Relaxed crystal structures

W2O2Te3Se4Cl8 (Cc), relaxed in r2SCAN+rVV10:
{"group": "Cc", "cell": {"a": 11.965, "b": 10.726, "c": 15.507, "beta": 100.71}, "sites": [["W", "4a", 0, 0.0147, 0], ["W", "4a", 0.0089, 0.0166, 0.751], ["O", "4a", 0.0042, 0.0025, 0.1124], ["O", "4a", 0.006, 0.0275, 0.8626], ["Te", "4a", 0.0063, 0.4092, 0.8588], ["Te", "4a", 0.0619, 0.3588, 0.1638], ["Te", "4a", 0.4456, 0.1393, 0.0529], ["Se", "4a", 0.1409, 0.4575, 0.5817], ["Se", "4a", 0.1452, 0.436, 0.3218], ["Se", "4a", 0.3631, 0.0588, 0.8954], ["Se", "4a", 0.3674, 0.0424, 0.6367], ["Cl", "4a", 0.1116, 0.165, 0.4902], ["Cl", "4a", 0.1236, 0.1905, 0.7383], ["Cl", "4a", 0.1618, 0.1487, 0.0155], ["Cl", "4a", 0.171, 0.1078, 0.2608], ["Cl", "4a", 0.3379, 0.3931, 0.9545], ["Cl", "4a", 0.3484, 0.3543, 0.1994], ["Cl", "4a", 0.3842, 0.3078, 0.4736], ["Cl", "4a", 0.3957, 0.3348, 0.726]]}

WOCl3 (P42nm), relaxed in r2SCAN+rVV10:
{"group": "P4_2nm", "cell": {"a": 10.681, "c": 3.796}, "sites": [["W", "4c", 0.0982, 0.0982, 0.032], ["O", "4c", 0.091, 0.091, 0.4988], ["Cl", "4c", 0.6261, 0.6261, 0.4868], ["Cl", "8d", 0.3133, 0.1018, 0.9859]]}

OsWO2Cl6 (Pc), relaxed in r2SCAN+rVV10:
{"group": "Pn", "cell": {"a": 10.695, "b": 10.641, "c": 3.738, "beta": 89.75}, "sites": [["W", "2a", 0.121, 0.8731, 0.03], ["Os", "2a", 0.8718, 0.6223, -0.0078], ["O", "2a", 0.1113, 0.8636, 0.5058], ["O", "2a", 0.8753, 0.6259, 0.4923], ["Cl", "2a", 0.1009, 0.643, 0.9911], ["Cl", "2a", 0.8914, 0.8526, 0.9948], ["Cl", "2a", 0.3319, 0.861, 0.9886], ["Cl", "2a", 0.1071, 0.0852, 0.9905], ["Cl", "2a", 0.6614, 0.6366, -0.006], ["Cl", "2a", 0.8859, 0.411, -0.0067]]}

WMoOBr3Cl4 (P1), relaxed in r2SCAN+rVV10:
{"group": "P1", "cell": {"a": 7.746, "b": 6.21, "c": 12.504, "alpha": 95.5, "beta": 96.62, "gamma": 71.27}, "sites": [["Mo", "1a", 0, 0.235, 0], ["Mo", "1a", -0.0001, 0.7622, 0], ["Br", "1a", 0.2762, 0.9013, 0.0675], ["Br", "1a", 0.7794, 0.1069, 0.0993], ["Br", "1a", 0.9467, 0.9879, 0.8302], ["Br", "1a", 0.7355, 0.5917, 0.9344], ["Br", "1a", 0.2106, 0.3952, 0.9043], ["Br", "1a", 0.0511, 0.5087, 0.1628], ["W", "1a", 0.2799, 0.7453, 0.5001], ["W", "1a", 0.7794, 0.742, 0.4957], ["O", "1a", 0.5038, 0.7438, 0.4986], ["O", "1a", 0.0032, 0.7439, 0.4972], ["Cl", "1a", 0.1732, 0.0914, 0.5931], ["Cl", "1a", 0.3176, 0.3973, 0.4096], ["Cl", "1a", 0.3172, 0.5774, 0.6606], ["Cl", "1a", 0.1711, 0.9189, 0.3414], ["Cl", "1a", 0.6708, 0.0904, 0.5858], ["Cl", "1a", 0.8155, 0.3954, 0.4034], ["Cl", "1a", 0.8179, 0.5698, 0.6548], ["Cl", "1a", 0.6689, 0.9084, 0.3349]]}

WMoOBr3Cl4 (P1), relaxed in r2SCAN+rVV10:
{"group": "P1", "cell": {"a": 7.737, "b": 6.506, "c": 12.379, "alpha": 96.73, "beta": 96, "gamma": 69.94}, "sites": [["Mo", "1a", 0, 0.235, 0], ["Mo", "1a", 0, 0.7351, 0], ["Br", "1a", 0.2686, 0.8894, 0.0604], ["Br", "1a", 0.7909, 0.0938, 0.1027], ["Br", "1a", 0.9413, 0.9733, 0.8362], ["Br", "1a", 0.7314, 0.5807, 0.9396], ["Br", "1a", 0.2089, 0.3762, 0.8973], ["Br", "1a", 0.0585, 0.4971, 0.1638], ["W", "1a", 0.2825, 0.7372, 0.5017], ["W", "1a", 0.7821, 0.734, 0.497], ["O", "1a", 0.5066, 0.7364, 0.4999], ["O", "1a", 0.0065, 0.735, 0.4986], ["Cl", "1a", 0.167, 0.0747, 0.5967], ["Cl", "1a", 0.3303, 0.3973, 0.4094], ["Cl", "1a", 0.3198, 0.5794, 0.663], ["Cl", "1a", 0.1752, 0.9002, 0.3419], ["Cl", "1a", 0.6662, 0.0734, 0.5897], ["Cl", "1a", 0.8268, 0.3959, 0.4027], ["Cl", "1a", 0.8195, 0.5712, 0.6567], ["Cl", "1a", 0.6735, 0.8908, 0.3355]]}

WMoOBr7 (P1), relaxed in r2SCAN+rVV10:
{"group": "P1", "cell": {"a": 7.667, "b": 6.443, "c": 12.928, "alpha": 95.71, "beta": 97.08, "gamma": 73.32}, "sites": [["Mo", "1a", 0, 0.236, 0], ["Mo", "1a", 0, 0.7363, 0], ["Br", "1a", 0.2681, 0.9074, 0.0623], ["Br", "1a", 0.7901, 0.0773, 0.0934], ["Br", "1a", 0.9445, 0.9744, 0.8413], ["Br", "1a", 0.7321, 0.5649, 0.9376], ["Br", "1a", 0.2098, 0.395, 0.9067], ["Br", "1a", 0.0553, 0.498, 0.1587], ["W", "1a", 0.2796, 0.7375, 0.5017], ["W", "1a", 0.7792, 0.734, 0.4973], ["O", "1a", 0.5085, 0.7362, 0.4998], ["O", "1a", 0.0084, 0.7356, 0.4992], ["Br", "1a", 0.1824, 0.0922, 0.5981], ["Br", "1a", 0.3183, 0.3802, 0.4087], ["Br", "1a", 0.3266, 0.5714, 0.67], ["Br", "1a", 0.1734, 0.9101, 0.3358], ["Br", "1a", 0.6807, 0.0913, 0.5901], ["Br", "1a", 0.816, 0.379, 0.401], ["Br", "1a", 0.8252, 0.5618, 0.6632], ["Br", "1a", 0.6716, 0.8995, 0.329]]}

W2MoO2Br11 (P1), relaxed in r2SCAN+rVV10:
{"group": "P1", "cell": {"a": 7.688, "b": 6.513, "c": 19.214, "alpha": 92.36, "beta": 88.22, "gamma": 73.4}, "sites": [["Mo", "1a", 0, 0.221, 0], ["Mo", "1a", 0, 0.7212, 0], ["Br", "1a", 0.2537, 0.8906, 0.0387], ["Br", "1a", 0.7729, 0.0564, 0.0645], ["Br", "1a", 0.9762, 0.9676, 0.8949], ["Br", "1a", 0.7464, 0.5516, 0.9614], ["Br", "1a", 0.227, 0.3857, 0.9355], ["Br", "1a", 0.0236, 0.4749, 0.105], ["W", "1a", 0.1745, 0.6925, 0.3337], ["W", "1a", 0.6747, 0.6906, 0.3325], ["O", "1a", 0.4028, 0.692, 0.3336], ["O", "1a", 0.9028, 0.6915, 0.333], ["Br", "1a", 0.0528, 0.0425, 0.3968], ["Br", "1a", 0.2353, 0.3432, 0.2705], ["Br", "1a", 0.1772, 0.5192, 0.445], ["Br", "1a", 0.1094, 0.8691, 0.223], ["Br", "1a", 0.5537, 0.042, 0.3946], ["Br", "1a", 0.7343, 0.3421, 0.2685], ["Br", "1a", 0.6778, 0.5168, 0.4436], ["Br", "1a", 0.6082, 0.8615, 0.2207], ["W", "1a", 0.3835, 0.7528, 0.6667], ["W", "1a", 0.8838, 0.7509, 0.6657], ["O", "1a", 0.6119, 0.7519, 0.6659], ["O", "1a", 0.112, 0.7517, 0.6661], ["Br", "1a", 0.262, 0.1013, 0.7306], ["Br", "1a", 0.4427, 0.4017, 0.6045], ["Br", "1a", 0.3878, 0.5814, 0.7786], ["Br", "1a", 0.3191, 0.9268, 0.5556], ["Br", "1a", 0.7614, 0.0998, 0.729], ["Br", "1a", 0.9431, 0.4009, 0.6026], ["Br", "1a", 0.8864, 0.5745, 0.7764], ["Br", "1a", 0.8192, 0.9244, 0.5545]]}

W2MoO2Br11 (P-1), relaxed in r2SCAN+rVV10:
{"group": "P-1", "cell": {"a": 7.684, "b": 6.504, "c": 37.622, "alpha": 85.87, "beta": 88.35, "gamma": 73.57}, "sites": [["Mo", "2i", 0.2502, 0.2136, 0.0737], ["Mo", "2i", 0.2501, 0.7183, 0.0738], ["Br", "2i", 0.4992, 0.8735, 0.0976], ["Br", "2i", 0.0128, 0.034, 0.1025], ["Br", "2i", 0.2423, 0.9912, 0.0191], ["Br", "2i", 1.0066, 0.558, 0.0489], ["Br", "2i", 0.488, 0.3979, 0.0464], ["Br", "2i", 0.2531, 0.4412, 0.1277], ["W", "2i", 0.4187, 0.5883, 0.2447], ["W", "2i", 0.9187, 0.5876, 0.244], ["O", "2i", 0.6471, 0.5888, 0.2445], ["O", "2i", 0.1471, 0.5876, 0.2444], ["Br", "2i", 0.3036, 0.9156, 0.277], ["Br", "2i", 0.8045, 0.9166, 0.2756], ["Br", "2i", 0.4737, 0.2614, 0.2127], ["Br", "2i", 0.9716, 0.2625, 0.2112], ["Br", "2i", 0.4315, 0.3749, 0.3017], ["Br", "2i", 0.9321, 0.373, 0.3008], ["Br", "2i", 0.3422, 0.805, 0.1882], ["Br", "2i", 0.8438, 0.7995, 0.1867], ["W", "2i", 0.6591, 0.5288, 0.4148], ["W", "2i", 0.1591, 0.5288, 0.4147], ["O", "2i", 0.8876, 0.5287, 0.4148], ["O", "2i", 0.3875, 0.5289, 0.4147], ["Br", "2i", 0.5446, 0.8568, 0.4467], ["Br", "2i", 0.0448, 0.8567, 0.4467], ["Br", "2i", 0.7124, 0.2013, 0.3827], ["Br", "2i", 0.2121, 0.2012, 0.3827], ["Br", "2i", 0.6716, 0.3155, 0.4717], ["Br", "2i", 0.172, 0.3155, 0.4717], ["Br", "2i", 0.5853, 0.7423, 0.3577], ["Br", "2i", 0.0841, 0.7422, 0.3578]]}

W2MoO2Br11 (P1), relaxed in r2SCAN+rVV10:
{"group": "P1", "cell": {"a": 7.683, "b": 12.631, "c": 19.659, "alpha": 92.23, "beta": 84.61, "gamma": 90}, "sites": [["Mo", "1a", 0, 0.119, 0], ["Mo", "1a", 0.0019, 0.3754, -0.005], ["Mo", "1a", 0.0035, 0.6178, -0.0094], ["Mo", "1a", 0.0015, 0.8753, -0.0044], ["Br", "1a", 0.2214, -0.0014, 0.0523], ["Br", "1a", 0.7531, -0.0018, 0.0518], ["Br", "1a", 1.0264, 0.9953, 0.8921], ["Br", "1a", 0.78, 0.2421, 0.9477], ["Br", "1a", 0.2461, 0.2417, 0.948], ["Br", "1a", -0.0252, 0.2578, 0.1023], ["Br", "1a", 0.2298, 0.5018, 0.043], ["Br", "1a", 0.7516, 0.5021, 0.043], ["Br", "1a", 1.0288, 0.4859, 0.8858], ["Br", "1a", 0.7859, 0.7453, 0.94], ["Br", "1a", 0.2448, 0.7458, 0.9401], ["Br", "1a", -0.0219, 0.748, 0.0965], ["W", "1a", 0.1926, 0.3591, 0.3316], ["W", "1a", 0.6925, 0.3589, 0.3315], ["W", "1a", 0.4429, 0.8593, 0.3308], ["W", "1a", 0.9425, 0.86, 0.3325], ["O", "1a", 0.421, 0.3591, 0.3316], ["O", "1a", 0.921, 0.3591, 0.3319], ["O", "1a", 0.6712, 0.8598, 0.3316], ["O", "1a", 0.1712, 0.8598, 0.332], ["Br", "1a", 0.1474, 0.531, 0.3935], ["Br", "1a", 0.6472, 0.5311, 0.3931], ["Br", "1a", 0.3979, 0.0318, 0.3916], ["Br", "1a", 0.8967, 0.0318, 0.3946], ["Br", "1a", 0.1774, 0.1882, 0.2686], ["Br", "1a", 0.6775, 0.1882, 0.2684], ["Br", "1a", 0.4272, 0.6882, 0.268], ["Br", "1a", 0.9266, 0.688, 0.2714], ["Br", "1a", 0.136, 0.27, 0.4403], ["Br", "1a", 0.6353, 0.2698, 0.4401], ["Br", "1a", 0.3875, 0.77, 0.4394], ["Br", "1a", 0.8851, 0.7717, 0.4415], ["Br", "1a", 0.1869, 0.4486, 0.2231], ["Br", "1a", 0.6881, 0.448, 0.2227], ["Br", "1a", 0.4386, 0.9464, 0.2209], ["Br", "1a", 0.9382, 0.9502, 0.2242], ["W", "1a", 0.3644, 0.3807, 0.6582], ["W", "1a", 0.8644, 0.3807, 0.6581], ["W", "1a", 0.115, 0.8795, 0.6574], ["W", "1a", 0.6145, 0.8803, 0.659], ["O", "1a", 0.5929, 0.3806, 0.6582], ["O", "1a", 0.093, 0.3807, 0.6578], ["O", "1a", 0.3434, 0.8796, 0.6581], ["O", "1a", 0.8433, 0.8799, 0.658], ["Br", "1a", 0.3192, 0.5518, 0.721], ["Br", "1a", 0.819, 0.5517, 0.721], ["Br", "1a", 0.0699, 0.052, 0.7179], ["Br", "1a", 0.569, 0.0515, 0.7218], ["Br", "1a", 0.3489, 0.2087, 0.5965], ["Br", "1a", 0.8487, 0.2087, 0.5964], ["Br", "1a", 0.0993, 0.7077, 0.5954], ["Br", "1a", 0.5985, 0.7078, 0.5982], ["Br", "1a", 0.3065, 0.2916, 0.767], ["Br", "1a", 0.8078, 0.2917, 0.7669], ["Br", "1a", 0.058, 0.79, 0.7659], ["Br", "1a", 0.5579, 0.7933, 0.769], ["Br", "1a", 0.3603, 0.4697, 0.5495], ["Br", "1a", 0.8593, 0.4698, 0.5495], ["Br", "1a", 0.1118, 0.9675, 0.5481], ["Br", "1a", 0.6098, 0.9696, 0.5505]]}
